Relaxed structures: amorphous Si94B6 oxynitride with 60% N

A learned potential made each cell by melting and quenching, and DFT then relaxed it at 0 K.

A cell of the glass, with its volume free (B3N37O25Si38), relaxed in r2SCAN+rVV10:
103
Lattice="10.8333 0 0 0 10.8333 0 0 0 10.8333" pbc="T T T"
N 6.797 3.835 0.013
N 8.419 6.033 0.005
N 2.127 6.619 0.151
Si 6.892 6.941 0.315
B 1.094 0.949 0.389
N 10.594 0.425 0.576
N 7.904 0.555 0.619
N 9.26 2.927 0.561
N 6.801 8.487 0.638
Si 10.59 9.504 0.632
Si 6.75 10.08 0.897
B 8.014 3.512 0.967
B 4.431 2.787 1.128
Si 9.26 1.256 1.32
N 1.304 9.072 1.251
Si 2.652 10.087 1.333
O 2.069 0.823 1.397
O 5.993 6.017 1.396
N 10.566 6.881 1.494
Si 1.432 7.337 1.479
Si 6.095 4.44 1.627
O 9.436 9.268 1.785
N 4.786 3.547 2.113
O 7.569 3.886 2.208
Si 9.492 7.78 2.446
O 7.986 7.263 2.584
O 3.588 9.874 2.637
N 6.391 10.451 2.563
N 9 1.048 3.126
N 1.922 7.402 3.265
Si 5.033 9.748 3.313
O 5.266 8.091 3.431
Si 6.914 7.737 3.706
Si 7.671 10.773 3.727
O 10.085 7.921 3.917
N 3.942 5.552 4.098
Si 3.321 7.039 4.157
O 6.831 6.322 4.449
O 0.633 1.776 4.499
Si 0.711 7.753 4.534
Si 9.834 1.491 4.645
N 7.587 9.088 4.591
O 4.983 10.312 4.805
O 7.1 0.958 4.902
O 9.617 0.065 5.407
Si 4.358 4.79 5.423
O 0.552 6.487 5.515
N 0.852 9.151 5.546
O 1.351 4.132 5.65
N 3.169 7.777 5.694
Si 5.913 0.33 5.823
Si 0.787 2.642 5.908
N 5.96 4.398 5.897
Si 7.009 5.778 5.932
N 9.812 2.672 6.041
O 2.977 10.674 6.076
O 8.42 5.084 6.197
Si 2.378 9.223 6.254
N 4.927 1.601 6.432
Si 7.59 8.824 6.368
Si 10.4 9.895 6.4
Si 0.898 5.389 6.614
N 3.644 3.943 6.691
Si 5.232 3.193 6.929
N 6.774 7.294 6.854
O 6.62 10.103 6.865
Si 3.335 1.043 7.085
Si 9.202 3.973 7.067
N 9.183 8.855 7.093
N 1.726 1.84 7.178
O 10.556 4.737 7.449
Si 2.972 7.194 7.395
O 2.518 8.714 7.826
N 1.777 6.092 7.901
N 4.326 6.302 7.866
N 0.068 10.538 7.97
Si 3.816 4.688 8.266
Si 5.735 7.185 8.256
Si 0.72 1.243 8.485
N 3.886 0.459 8.578
N 5.239 3.7 8.563
N 8.537 4.076 8.726
O 5.102 8.622 8.667
Si 9.673 9.44 8.696
O 10.467 2.404 8.923
O 8.506 10.518 8.992
O 6.934 1.848 9.056
O 2.787 4.397 9.494
N 6.406 6.325 9.527
Si 4.674 9.948 9.469
Si 7.549 5.077 9.678
Si 7.43 0.502 9.812
Si 5.823 2.767 9.822
Si 9.887 3.628 9.838
Si 1.663 5.609 9.757
N 1.64 1.304 9.959
Si 3.3 0.952 10.104
N 0.006 5.121 10.071
N 10.121 8.448 10.065
N 6 10.599 10.242
N 4.429 2.152 10.745
Si 10.025 6.578 10.72
N 3.524 10.171 10.734

A cell of the glass, with its volume free (B3N37O25Si38), relaxed in r2SCAN+rVV10:
103
Lattice="10.6832 0 0 0 10.6832 0 0 0 10.6832" pbc="T T T"
N 5.009 1.513 0.129
O 4.993 9.369 0.065
O 2.556 8.083 0.343
N 9.873 9.014 0.335
N 9.913 1.23 0.461
Si 3.289 1.527 0.503
N 7.411 2.799 0.479
Si 8.174 1.263 0.557
N 9.416 4.837 0.621
Si 8.967 7.623 0.746
Si 3.464 9.365 0.655
Si 3.04 6.667 1.014
N 6.803 5.4 1.06
N 4.734 6.621 1.058
Si 7.95 4.202 1.315
Si 9.892 10.42 1.343
N 9.59 6.098 1.502
O 7.9 8.239 1.825
N 8.362 0.37 2.038
N 2.613 1.34 2.113
Si 5.788 5.96 2.3
O 0.503 10.208 2.266
N 3.272 9.459 2.365
O 5.718 10.301 2.545
N 2.731 6.436 2.734
Si 2.001 10.524 2.731
O 2.44 3.828 2.777
N 8.167 4.249 3.045
O 4.937 4.785 3.066
Si 7.14 0.188 3.168
Si 9.39 5.608 3.164
Si 2.437 2.359 3.43
Si 3.347 4.95 3.425
O 6.613 6.778 3.421
Si 7.734 7.964 3.424
Si 4.615 9.5 3.431
O 10.654 4.897 3.892
N 6.661 1.692 4.02
N 9.112 7.113 4.029
O 4.642 7.957 3.965
N 0.922 2.228 4.212
Si 3.266 7.094 4.248
N 7.414 9.5 4.216
O 3.801 2.349 4.378
Si 7.752 3.159 4.369
N 1.738 10.556 4.443
O 9.622 10.66 4.665
Si 5.052 1.408 4.845
O 9.3 2.771 4.833
Si 0.101 3.586 4.839
N 4.375 10.423 4.884
Si 0.359 0.753 4.962
N 3.205 5.5 5.059
O 2.557 8.157 5.214
Si 2.818 9.788 5.479
Si 8.37 10.026 5.556
Si 9.424 7.271 5.728
O 7.215 3.948 5.752
O 0.26 7.568 6.154
N 0.95 4.131 6.266
O 8.905 5.865 6.32
O 8.62 8.588 6.276
O 5.358 1.787 6.385
Si 2.47 4.96 6.612
N 7.857 0.653 6.663
N 0.153 0.895 6.657
Si 8.194 4.544 6.976
N 2.135 9.557 7.043
Si 1.515 7.915 7.128
Si 9.282 1.559 7.225
N 9.306 3.3 7.298
Si 6.39 1.206 7.495
N 2.337 6.447 7.478
Si 1.373 0.247 7.756
Si 0.189 3.808 7.797
N 2.813 1.242 7.992
B 4.002 0.648 8.149
N 2.843 3.964 8.067
N 5.256 0.149 8.397
O 6.538 2.388 8.62
N 7.9 5.126 8.586
N 0.777 2.521 8.746
B 2.288 2.584 8.714
O 9.135 1.293 8.811
N 0.108 5.248 8.787
O 0.968 7.841 8.829
Si 1.523 6.236 9.006
B 7.481 6.42 9.149
Si 10.164 9.155 9.208
N 0.647 10.54 9.223
O 6.161 6.769 9.325
Si 10.571 1.328 9.6
Si 9.324 5.398 9.635
Si 3.357 4.252 9.705
N 8.589 6.952 9.899
N 5.05 4.282 10.039
Si 5.974 2.818 10.143
Si 5.649 0.048 10.16
N 2.744 2.756 10.192
O 7.249 0.215 10.312
N 2.545 5.68 10.323
Si 5.659 5.806 10.549
O 2.853 0.021 10.669
